Crystal record: BaHgBiH (P4/nmm)

This crystal was built from BaMgAsH (P4/nmm; itself a constructed crystal) by replacing Mg by Hg, then replacing As by Bi.

Our DFT code relaxed the cell in PBEsol, with our DFT code's soft PAW datasets, plane waves to 420 eV, Gaussian smearing of 0.1 eV. A copy was also relaxed with the hybrid HSE06 (our DFT code), the machine-learned potential PET-MAD-S 1.6 and mBEEF (VASP).

Computing times, on virtual CPUs of a shared AMD EPYC server
Method | k-points | One run
PBEsol (our DFT code) | 8×8×4 | 54 s on 1 CPU
mBEEF (VASP) | 8×8×4 | not given
r2SCAN (VASP) | 8×8×4 | not given
HSE06 (our DFT code) | 8×8×4 | 55 s on 8 CPUs
PET-MAD-S 1.6 | n/a | under 1 s on 1 CPU
One run is the wall time to compute the 8-atom cell from scratch, at fixed geometry with those k-points, plus any analysis of its bands, orbitals and charges, which differs between methods.

HSE06 tends to make a metal's bands too wide and its moments too large, so a GGA is often nearer to measurement. mBEEF is a meta-GGA that was fitted to molecules, solids and adsorption together. The density of states is a broadened average over interpolated bands, and can be 20% or more from the value at the Fermi level itself.

The crystal is tetragonal (P4/nmm). Its primitive cell in extended XYZ format, in Å:
8
Lattice="-4.8348 0 0 0 -4.8348 0 0 0 8.4549" pbc="T T T"
H 0 0 4.227
H -2.417 -2.417 4.227
Hg 0 0 0
Hg -2.417 -2.417 0
Bi -2.417 0 6.655
Bi 0 -2.417 1.8
Ba -2.417 0 2.953
Ba 0 -2.417 5.502

Formation energy (eV/atom): PBEsol gives −0.497, HSE06 gives −0.516, PET-MAD-S 1.6 gives −0.535, mBEEF gives −0.526
Volume per atom (Å³): PBEsol gives 24.70, HSE06 gives 26.11, PET-MAD-S 1.6 gives 25.90, mBEEF gives 26.56
Bulk modulus (GPa): PBEsol gives 38, PET-MAD-S 1.6 gives 32
Density of states at E_F (states/eV per atom): PBEsol gives 0.19, HSE06 gives 0.14, mBEEF gives 0.20
Shear modulus (GPa): PBEsol gives 20, PET-MAD-S 1.6 gives 16
Debye temperature from elasticity (K): PBEsol gives 168, PET-MAD-S 1.6 gives 153

It has no band gap in PBEsol. It has none in HSE06 either.

At 0 K, PBEsol finds no imaginary vibration at the zone centre, though HSE06 finds almost no stiffness against one strain.